Relaxed surfaces of CoSe2 (Pbca)

Miller indices refer to the conventional cell with roughly a = 5.9 Å, b = 6.0 Å, c = 11.7 Å. A slab's termination, or an adsorbate's site, needn't be the most stable one. Unless it was free, the lattice is the bulk crystal's, which may come from another functional.

A (001) slab (8 Co and 16 Se atoms, net moment 8 μB), relaxed in r2SCAN:
24
Lattice="5.8617 0 0 0 5.9588 0 0 0 24.2132" pbc="T T F"
Se 0.746 0.265 6.964
Se 2.184 3.244 6.964
Co 2.868 1.096 7.71
Co 0.063 4.076 7.71
Se 5.121 1.832 8.144
Se 3.672 4.812 8.144
Se 2.185 1.158 9.988
Se 0.746 4.138 9.988
Co 5.855 1.94 10.616
Co 2.937 4.92 10.616
Se 3.64 2.647 11.251
Se 5.152 5.627 11.251
Se 0.709 2.647 12.962
Se 2.222 5.627 12.962
Co 2.924 1.94 13.597
Co 0.007 4.92 13.597
Se 5.116 1.158 14.225
Se 3.677 4.138 14.225
Se 2.19 1.832 16.069
Se 0.741 4.812 16.069
Co 5.798 1.096 16.503
Co 2.994 4.076 16.503
Se 3.677 0.265 17.249
Se 5.115 3.244 17.249

A (001) slab (8 Co and 16 Se atoms, net moment 8 μB), relaxed in r2SCAN:
24
Lattice="5.8617 0 0 0 5.9588 0 0 0 24.2111" pbc="T T F"
Se 2.193 1.867 6.936
Se 0.738 4.846 6.936
Co 0.066 1.042 7.762
Co 2.865 4.022 7.762
Se 3.634 0.364 8.204
Se 5.159 3.343 8.204
Se 0.705 0.314 9.994
Se 2.225 3.294 9.994
Co 2.929 1.031 10.597
Co 0.001 4.01 10.597
Se 5.126 1.807 11.275
Se 3.667 4.786 11.275
Se 2.195 1.173 12.936
Se 0.736 4.152 12.936
Co 5.86 1.948 13.614
Co 2.932 4.928 13.614
Se 3.636 2.665 14.217
Se 5.156 5.644 14.217
Se 0.703 2.616 16.007
Se 2.228 5.595 16.007
Co 2.997 1.937 16.449
Co 5.796 4.916 16.449
Se 5.123 1.113 17.275
Se 3.669 4.092 17.275

A (010) slab (16 Co and 32 Se atoms, net moment 16 μB), relaxed in r2SCAN:
48
Lattice="5.8617 0 0 0 11.8285 0 0 0 25.258" pbc="T T F"
Se 0.731 8.162 7.029
Se 3.662 9.581 7.029
Se 5.096 0.765 7.681
Se 2.165 5.149 7.681
Co 2.866 7.441 7.835
Co 5.797 10.301 7.835
Se 5.11 6.751 8.383
Se 2.179 10.992 8.383
Co 2.989 1.424 8.602
Co 0.059 4.49 8.602
Se 0.725 2.133 9.071
Se 3.656 3.781 9.071
Se 2.219 8.073 10.062
Se 5.15 9.67 10.062
Co 5.858 7.409 10.714
Co 2.927 10.334 10.714
Se 3.686 0.803 10.793
Se 0.755 5.111 10.793
Co 0.014 1.488 11.533
Co 2.945 4.427 11.533
Se 3.679 6.735 11.478
Se 0.748 11.007 11.478
Se 2.235 2.143 12.221
Se 5.166 3.771 12.221
Se 0.696 8.057 13.037
Se 3.626 9.686 13.037
Co 2.917 7.402 13.725
Co 5.848 10.341 13.725
Se 5.114 0.821 13.78
Se 2.183 5.093 13.78
Co 2.934 1.494 14.544
Co 0.004 4.42 14.544
Se 5.106 6.717 14.466
Se 2.176 11.025 14.466
Se 0.712 2.158 15.196
Se 3.643 3.756 15.196
Se 2.206 8.047 16.187
Se 5.137 9.695 16.187
Co 5.803 7.338 16.656
Co 2.872 10.405 16.656
Se 3.683 0.837 16.875
Se 0.752 5.077 16.875
Co 0.065 1.527 17.423
Co 2.996 4.387 17.423
Se 3.697 6.68 17.577
Se 0.766 11.063 17.577
Se 2.199 2.248 18.229
Se 5.13 3.666 18.229

A (100) slab (16 Co and 32 Se atoms, net moment 16 μB), relaxed in r2SCAN:
48
Lattice="5.9588 0 0 0 11.8285 0 0 0 24.2935" pbc="T T F"
Se 1.853 0.71 6.917
Se 1.126 6.625 6.917
Se 3.258 3.712 6.992
Se 5.68 9.626 6.992
Co 3.921 1.555 7.791
Co 1.059 4.402 7.817
Co 5.017 7.469 7.791
Co 1.921 10.316 7.817
Se 0.315 2.121 8.255
Se 4.78 5.105 8.336
Se 2.664 8.035 8.255
Se 4.158 11.019 8.336
Se 3.299 2.158 10.003
Se 1.834 5.13 9.961
Se 5.639 8.072 10.003
Se 1.145 11.044 9.961
Co 1.015 1.534 10.643
Co 1.964 7.448 10.643
Co 4.02 4.428 10.663
Co 4.919 10.342 10.663
Se 0.335 3.795 11.35
Se 2.644 9.709 11.35
Se 4.772 0.837 11.41
Se 4.166 6.751 11.41
Se 1.793 0.837 12.884
Se 3.314 3.795 12.944
Se 1.187 6.751 12.884
Se 5.624 9.709 12.944
Co 1.04 4.428 13.631
Co 1.939 10.342 13.631
Co 3.994 1.534 13.65
Co 4.944 7.448 13.65
Se 0.32 2.158 14.291
Se 4.814 5.13 14.333
Se 2.66 8.072 14.291
Se 4.124 11.044 14.333
Se 3.295 2.121 16.038
Se 1.801 5.105 15.957
Se 5.643 8.035 16.038
Se 1.179 11.019 15.957
Co 0.941 1.555 16.503
Co 4.038 4.402 16.477
Co 2.038 7.469 16.503
Co 4.9 10.316 16.477
Se 0.279 3.712 17.302
Se 2.701 9.626 17.302
Se 4.832 0.71 17.377
Se 4.106 6.625 17.377

A (210) slab (32 Co and 64 Se atoms, net moment 24 μB), relaxed in r2SCAN:
96
Lattice="11.8285 0 0 0 13.2811 0 0 0 23.6072" pbc="T T F"
Se 10.079 5.756 7.116
Se 7.664 12.396 7.116
Se 8.227 2.553 7.241
Se 9.516 9.194 7.241
Se 5.617 0.373 7.718
Se 11.172 1.253 7.729
Se 0.297 7.013 7.718
Se 6.571 7.894 7.729
Co 10.376 3.47 7.752
Co 7.367 10.111 7.752
Se 0.844 3.865 7.85
Se 6.922 4.509 7.854
Se 5.07 10.506 7.85
Se 10.821 11.15 7.854
Se 3.397 6.259 8.094
Se 2.518 12.899 8.094
Co 1.528 1.74 8.467
Co 4.386 8.381 8.467
Se 3.781 2.428 8.565
Co 4.673 4.504 8.61
Se 2.134 9.069 8.565
Co 1.241 11.145 8.61
Co 7.618 0.815 8.873
Co 10.124 7.455 8.873
Co 1.358 5.63 9.486
Co 4.556 12.271 9.486
Se 9.775 0.477 9.686
Se 7.968 7.117 9.686
Se 9.718 3.864 9.884
Se 8.025 10.504 9.884
Co 7.53 4.767 10.165
Co 10.213 11.407 10.165
Se 6.856 2.466 10.377
Se 10.997 5.89 10.44
Se 10.887 9.107 10.377
Se 6.746 12.53 10.44
Se 0.814 1.936 10.642
Se 5.1 8.577 10.642
Se 5.246 5.214 10.671
Se 0.668 11.854 10.671
Co 4.46 2.89 10.853
Co 1.455 9.531 10.853
Se 3.768 0.584 11.18
Se 2.16 3.933 11.166
Se 2.146 7.224 11.18
Se 3.754 10.574 11.166
Co 10.34 2.133 11.429
Co 7.403 8.773 11.429
Co 1.489 0.281 12.178
Co 4.425 6.922 12.178
Se 8.06 1.83 12.428
Se 8.074 5.121 12.441
Se 9.683 8.471 12.428
Se 9.668 11.762 12.441
Co 10.374 6.164 12.755
Co 7.369 12.805 12.755
Se 11.16 3.841 12.936
Se 6.582 10.482 12.936
Se 11.015 0.478 12.965
Se 6.728 7.118 12.965
Se 5.083 3.165 13.167
Se 0.942 6.589 13.23
Se 0.832 9.806 13.167
Se 4.972 13.229 13.23
Co 1.615 4.288 13.442
Co 4.299 10.928 13.442
Se 3.804 5.191 13.723
Se 2.11 11.832 13.723
Se 2.054 1.937 13.921
Se 3.86 8.578 13.921
Co 7.272 3.425 14.121
Co 10.471 10.065 14.121
Co 4.21 1.599 14.734
Co 1.704 8.24 14.734
Co 10.587 4.55 14.997
Se 9.695 6.626 15.043
Co 7.155 11.191 14.997
Se 8.048 13.267 15.043
Co 10.301 0.674 15.14
Co 7.442 7.314 15.14
Se 9.311 2.796 15.513
Se 8.432 9.437 15.513
Se 1.007 4.546 15.754
Se 6.758 5.189 15.757
Se 4.907 11.186 15.754
Se 10.984 11.83 15.757
Se 0.657 1.161 15.878
Se 6.211 2.041 15.889
Co 4.462 5.584 15.855
Se 5.257 7.802 15.878
Se 11.531 8.682 15.889
Co 1.453 12.225 15.855
Se 2.312 6.502 16.366
Se 3.602 13.142 16.366
Se 4.165 3.299 16.491
Se 1.75 9.939 16.491
